Relaxed structures: P-3m1 SrZn2As2(0001) on P63mc ZnS(0001)A [4H polytype]

3 cells of SrZn2As2(0001) on 4 of ZnS(0001)A, with [01-10] along [11-20]; the film is strained by +4.3% and +4.3% in the plane and −2.6% along its normal. The learned potential PET-MAD placed the film on the substrate, for up to three pairs of terminations. DFT then relaxed up to 6 Å on each side of the interface, with the rest of the substrate held and the rest of the film rigid, and the same atoms of each slab alone.

The interface (24 As, 32 S, 12 Sr and 56 Zn atoms), relaxed in r2SCAN+rVV10:
124
Lattice="7.5918 0 0 -3.7959 6.5747 0 0 0 64" pbc="T T F"
S 3.794 2.159 6.508
S -1.864 5.505 6.511
S 1.863 5.505 6.51
Zn 3.795 0.009 7.387
Zn 2.279 3.515 7.443
Zn 5.309 3.516 7.441
Zn 3.794 6.139 7.442
S -0.002 0.02 9.706
S 3.795 0.003 9.733
S -1.886 3.282 9.706
S 1.881 3.282 9.706
Zn 1.915 1.089 10.491
Zn 5.675 1.089 10.49
Zn -0.002 4.406 10.49
Zn 3.793 4.387 10.503
S 1.898 1.096 12.823
S 5.694 1.096 12.823
S 0 4.383 12.823
S 3.796 4.383 12.823
Zn 0 0 13.602
Zn 3.796 0 13.602
Zn -1.898 3.287 13.602
Zn 1.898 3.287 13.602
S 0 0 15.926
S 3.796 0 15.926
S -1.898 3.287 15.926
S 1.898 3.287 15.926
Zn 0 2.192 16.705
Zn 3.796 2.192 16.705
Zn -1.898 5.479 16.705
Zn 1.898 5.479 16.705
S 0 2.192 19.036
S 3.796 2.192 19.036
S -1.898 5.479 19.036
S 1.898 5.479 19.036
Zn 0 0 19.815
Zn 3.796 0 19.815
Zn -1.898 3.287 19.815
Zn 1.898 3.287 19.815
S 0 0 22.138
S 3.796 0 22.138
S -1.898 3.287 22.138
S 1.898 3.287 22.138
Zn 1.898 1.096 22.917
Zn 5.694 1.096 22.917
Zn 0 4.383 22.917
Zn 3.796 4.383 22.917
S 3.799 4.379 25.23
S 1.891 1.089 25.251
S 5.7 1.101 25.251
S 0.01 4.371 25.251
Zn 1.92 3.285 26.021
Zn 5.686 3.298 26.02
Zn 0.003 6.57 26.007
Zn 3.791 6.553 26.022
S 0.003 6.568 28.311
S 1.968 3.288 28.352
S 5.661 3.335 28.354
S 3.769 6.508 28.354
Zn 0.007 2.184 28.846
Zn 3.843 2.1 29.274
Zn 1.804 5.477 29.288
Zn -1.845 5.555 29.275
S 0.006 2.189 31.219
Zn 2.047 3.28 31.428
Zn -1.956 3.4 31.41
Zn 3.737 6.451 31.429
As 3.881 1.887 31.746
As -1.676 5.695 31.748
As 1.616 5.546 31.755
Sr 3.803 4.376 33.895
Sr 0.014 2.184 34.105
Sr 0.014 6.563 34.071
As 2.535 2.2 35.883
As -1.264 4.361 35.882
As 2.56 6.567 35.884
Zn 5.073 2.186 36.581
Zn 1.277 4.378 36.581
Zn -2.519 6.569 36.581
Zn 2.547 2.184 38.456
Zn -1.249 4.375 38.456
Zn 2.547 6.567 38.456
As 5.077 2.185 39.131
As 1.281 4.376 39.131
As -2.515 6.568 39.131
Sr 0.015 2.185 41.047
Sr 3.811 4.376 41.047
Sr 0.015 6.568 41.047
As 2.544 2.187 42.968
As -1.252 4.378 42.968
As 2.544 6.57 42.968
Zn 5.073 2.186 43.64
Zn 1.277 4.378 43.64
Zn -2.519 6.569 43.64
Zn 2.547 2.184 45.516
Zn -1.249 4.375 45.516
Zn 2.547 6.567 45.516
As 5.077 2.185 46.19
As 1.281 4.376 46.19
As -2.515 6.568 46.19
Sr 0.015 2.185 48.107
Sr 3.811 4.376 48.107
Sr 0.015 6.568 48.107
As 2.544 2.187 50.027
As -1.252 4.378 50.027
As 2.544 6.57 50.027
Zn 5.073 2.186 50.699
Zn 1.277 4.378 50.699
Zn -2.519 6.569 50.699
Zn 2.547 2.184 52.575
Zn -1.249 4.375 52.575
Zn 2.547 6.567 52.575
As 5.077 2.185 53.249
As 1.281 4.376 53.249
As -2.515 6.568 53.249
Sr 0.015 2.189 55.169
Sr 3.811 4.38 55.169
Sr 0.015 6.572 55.169
As 2.54 2.183 57.211
As -1.256 4.375 57.211
As 2.54 6.567 57.211
Zn 5.072 2.184 57.522
Zn 1.277 4.376 57.522
Zn -2.519 6.567 57.522

The strained slab of P-3m1 SrZn2As2(0001) alone (24 As, 12 Sr and 24 Zn atoms), relaxed in r2SCAN+rVV10:
60
Lattice="7.5918 0 0 -3.7959 6.5747 0 0 0 40.32" pbc="T T F"
Zn 6.334 0.003 7.216
Zn 2.538 2.194 7.217
Zn -1.258 4.384 7.217
As 1.271 0 7.532
As 5.066 2.192 7.533
As 1.271 4.385 7.532
Sr 3.801 0 9.57
Sr 0.005 2.192 9.57
Sr 3.801 4.383 9.572
As 6.333 0.001 11.491
As 2.537 2.192 11.491
As -1.258 4.384 11.491
Zn 1.273 0 12.162
Zn 5.069 2.191 12.162
Zn 1.273 4.383 12.162
Zn 2.543 2.189 14.038
Zn -1.252 4.381 14.038
Zn 2.544 6.572 14.038
As 5.073 2.19 14.712
As 1.277 4.382 14.712
As -2.519 6.573 14.712
Sr 0.011 2.19 16.629
Sr 3.807 4.382 16.629
Sr 0.011 6.573 16.629
As 6.337 0.001 18.549
As 2.541 2.192 18.549
As -1.255 4.384 18.549
Zn 1.273 0 19.221
Zn 5.069 2.191 19.221
Zn 1.273 4.383 19.221
Zn 2.543 2.189 21.097
Zn -1.252 4.381 21.097
Zn 2.544 6.572 21.097
As 5.073 2.19 21.771
As 1.277 4.382 21.771
As -2.519 6.573 21.771
Sr 0.011 2.19 23.688
Sr 3.807 4.382 23.688
Sr 0.011 6.573 23.688
As 6.337 0.001 25.609
As 2.541 2.192 25.609
As -1.255 4.384 25.609
Zn 1.273 0 26.281
Zn 5.069 2.191 26.281
Zn 1.273 4.383 26.281
Zn 2.543 2.189 28.156
Zn -1.252 4.381 28.156
Zn 2.544 6.572 28.156
As 5.073 2.19 28.831
As 1.277 4.382 28.831
As -2.519 6.573 28.831
Sr 3.807 0.003 30.75
Sr 0.011 2.194 30.75
Sr 3.807 4.386 30.75
As 2.537 2.189 32.792
As -1.259 4.38 32.792
As 2.537 6.572 32.792
Zn 5.069 2.189 33.104
Zn 1.273 4.381 33.104
Zn -2.523 6.573 33.104

The interface (24 As, 32 S, 12 Sr and 56 Zn atoms), relaxed in r2SCAN+rVV10:
124
Lattice="7.5918 0 0 -3.7959 6.5747 0 0 0 64.8" pbc="T T F"
S -1.9 3.336 6.886
S -3.764 6.56 6.884
S -0.039 6.561 6.886
Zn -0.384 1.977 7.814
Zn 4.178 1.977 7.815
Zn -1.901 5.486 7.773
Zn 1.894 5.923 7.816
S 0.001 2.197 10.086
S 3.793 2.196 10.086
S -1.899 5.483 10.127
S 1.897 5.48 10.088
Zn -1.899 3.304 10.879
Zn 1.897 3.291 10.864
Zn -3.784 6.572 10.879
Zn -0.013 6.571 10.879
S 0 0 13.203
S 3.796 0 13.203
S -1.898 3.287 13.203
S 1.898 3.287 13.203
Zn 1.898 1.096 13.982
Zn 5.694 1.096 13.982
Zn 0 4.383 13.982
Zn 3.796 4.383 13.982
S 1.898 1.096 16.312
S 5.694 1.096 16.312
S 0 4.383 16.312
S 3.796 4.383 16.312
Zn 0 0 17.092
Zn 3.796 0 17.092
Zn -1.898 3.287 17.092
Zn 1.898 3.287 17.092
S 0 0 19.415
S 3.796 0 19.415
S -1.898 3.287 19.415
S 1.898 3.287 19.415
Zn 0 2.192 20.194
Zn 3.796 2.192 20.194
Zn -1.898 5.479 20.194
Zn 1.898 5.479 20.194
S 0 2.192 22.525
S 3.796 2.192 22.525
S -1.898 5.479 22.525
S 1.898 5.479 22.525
Zn 0 0 23.304
Zn 3.796 0 23.304
Zn -1.898 3.287 23.304
Zn 1.898 3.287 23.304
S 3.807 0.021 25.625
S 7.566 0.011 25.625
S 1.894 3.294 25.633
S 5.696 3.273 25.625
Zn 1.887 1.08 26.38
Zn -0.02 4.406 26.379
Zn 3.814 4.394 26.38
Zn 5.689 1.103 26.491
S 1.865 1.063 28.705
S -0.033 4.439 28.705
S 3.84 4.396 28.706
S 5.687 1.11 28.831
Zn 1.891 3.299 29.224
Zn 3.741 0.023 29.651
Zn -1.872 3.339 29.659
Zn 3.804 6.54 29.66
S 1.893 3.308 31.598
Zn -0.078 2.109 31.871
Zn 3.911 2.21 31.862
Zn 1.825 5.618 31.866
As -1.835 3.613 32.136
As -3.59 6.391 32.131
As -0.304 6.5 32.126
Sr 5.68 1.138 34.321
Sr 1.874 3.362 34.508
Sr -1.922 5.531 34.458
As 0.606 1.173 36.282
As 4.4 3.333 36.283
As 0.625 5.543 36.288
Zn 3.142 1.16 36.983
Zn -0.654 3.351 36.983
Zn 3.142 5.543 36.983
Zn 0.617 1.157 38.858
Zn 4.412 3.349 38.858
Zn 0.617 5.541 38.858
As 3.146 1.159 39.533
As -0.65 3.35 39.533
As 3.146 5.542 39.533
Sr 5.676 1.159 41.45
Sr 1.88 3.35 41.45
Sr -1.916 5.542 41.45
As 0.614 1.161 43.37
As 4.41 3.352 43.37
As 0.614 5.544 43.37
Zn 3.142 1.16 44.042
Zn -0.654 3.351 44.042
Zn 3.142 5.543 44.042
Zn 0.617 1.157 45.917
Zn 4.412 3.349 45.917
Zn 0.617 5.541 45.917
As 3.146 1.159 46.592
As -0.65 3.35 46.592
As 3.146 5.542 46.592
Sr 5.676 1.159 48.509
Sr 1.88 3.35 48.509
Sr -1.916 5.542 48.509
As 0.614 1.161 50.429
As 4.41 3.352 50.429
As 0.614 5.544 50.429
Zn 3.142 1.16 51.101
Zn -0.654 3.351 51.101
Zn 3.142 5.543 51.101
Zn 0.617 1.157 52.977
Zn 4.412 3.349 52.977
Zn 0.617 5.541 52.977
As 3.146 1.159 53.651
As -0.65 3.35 53.651
As 3.146 5.542 53.651
Sr 5.676 1.163 55.571
Sr 1.88 3.354 55.571
Sr -1.915 5.546 55.571
As 0.61 1.157 57.613
As 4.406 3.349 57.613
As 0.61 5.54 57.613
Zn 3.142 1.158 57.924
Zn -0.654 3.349 57.924
Zn 3.142 5.541 57.924
